Relaxed structures: P21/c MoO2(010) on Fm-3m ZrO2(111)

3 cells of MoO2(010) on 7 of ZrO2(111), with [10-1] along [2-31]; the film is strained by −0.6% and −2.7% in the plane and +2.0% along its normal. The learned potential PET-MAD placed the film on the substrate, for up to three pairs of terminations. DFT then relaxed up to 6 Å on each side of the interface, with the rest of the substrate held and the rest of the film rigid, and the same atoms of each slab alone.

The strained slab of P21/c MoO2(010) alone (30 Mo and 60 O atoms), relaxed in r2SCAN+rVV10:
90
Lattice="-1.7963 9.3339 0 -7.1852 -6.2226 0 0 0 25.92" pbc="T T F"
O -5.645 -0.219 6.802
O -3.001 0.31 6.818
O -0.256 0.819 6.802
O -6.594 4.459 6.818
O -3.849 4.967 6.802
O -1.205 5.496 6.818
Mo -6.928 -0.895 8.07
Mo -4.272 -0.275 8.141
Mo -1.54 0.142 8.07
Mo -7.864 3.873 8.141
Mo -5.132 4.291 8.07
Mo -2.475 4.91 8.141
O -2.713 -1.325 8.739
O -6.305 2.823 8.738
O -0.916 3.86 8.738
O -5.313 -1.821 8.8
O -3.517 3.364 8.8
O -1.721 8.55 8.801
O -6.304 -4.205 9.512
O -7.16 0.29 9.454
O -4.508 0.981 9.512
O -1.771 1.327 9.454
O -5.364 5.476 9.454
O -2.711 6.166 9.512
Mo -4.998 -2.924 10.525
Mo -8.591 1.224 10.525
Mo -6.224 1.763 10.475
Mo -3.202 2.261 10.525
Mo -0.835 2.8 10.475
Mo -4.428 6.949 10.475
O -6.667 -2.145 11.38
O -4.871 3.04 11.38
O -3.075 8.226 11.38
O -4.07 -1.481 11.487
O -7.663 2.667 11.487
O -2.274 3.704 11.487
O -5.86 0.576 11.917
O -0.471 1.613 11.916
O -4.064 5.762 11.917
O -3.061 0.974 12.001
O -6.653 5.122 12.001
O -1.265 6.159 12.001
Mo -6.788 -0.861 12.921
Mo -1.399 0.176 12.921
Mo -4.992 4.325 12.921
Mo -4.409 -0.252 12.989
Mo -8.002 3.896 12.989
Mo -2.613 4.934 12.989
O -5.356 -1.65 14.037
O -2.752 -1.008 13.951
O -6.345 3.141 13.951
O -3.559 3.535 14.037
O -0.956 4.178 13.951
O -1.763 8.72 14.037
O -7.14 0.409 14.385
O -1.751 1.446 14.385
O -5.344 5.594 14.385
O -6.343 -4.132 14.502
O -4.546 1.054 14.502
O -2.75 6.239 14.502
Mo -4.996 -2.901 15.443
Mo -8.589 1.248 15.443
Mo -6.203 1.816 15.382
Mo -3.2 2.285 15.443
Mo -0.814 2.853 15.382
Mo -4.407 7.002 15.382
O -6.645 -2.156 16.469
O -4.054 -1.513 16.532
O -7.647 2.635 16.532
O -4.848 3.029 16.469
O -2.258 3.672 16.532
O -3.052 8.215 16.469
O -4.885 -4.144 17.044
O -5.875 0.609 16.966
O -3.089 1.042 17.044
O -0.486 1.646 16.966
O -4.078 5.795 16.966
O -1.292 6.227 17.044
Mo -6.867 -0.884 17.82
Mo -1.478 0.153 17.82
Mo -5.07 4.301 17.82
Mo -4.371 -0.301 17.901
Mo -7.964 3.847 17.901
Mo -2.575 4.884 17.901
O -2.811 -0.569 18.995
O -6.404 3.579 18.995
O -1.015 4.616 18.995
O -5.631 -0.696 19.264
O -0.242 0.341 19.264
O -3.835 4.49 19.264
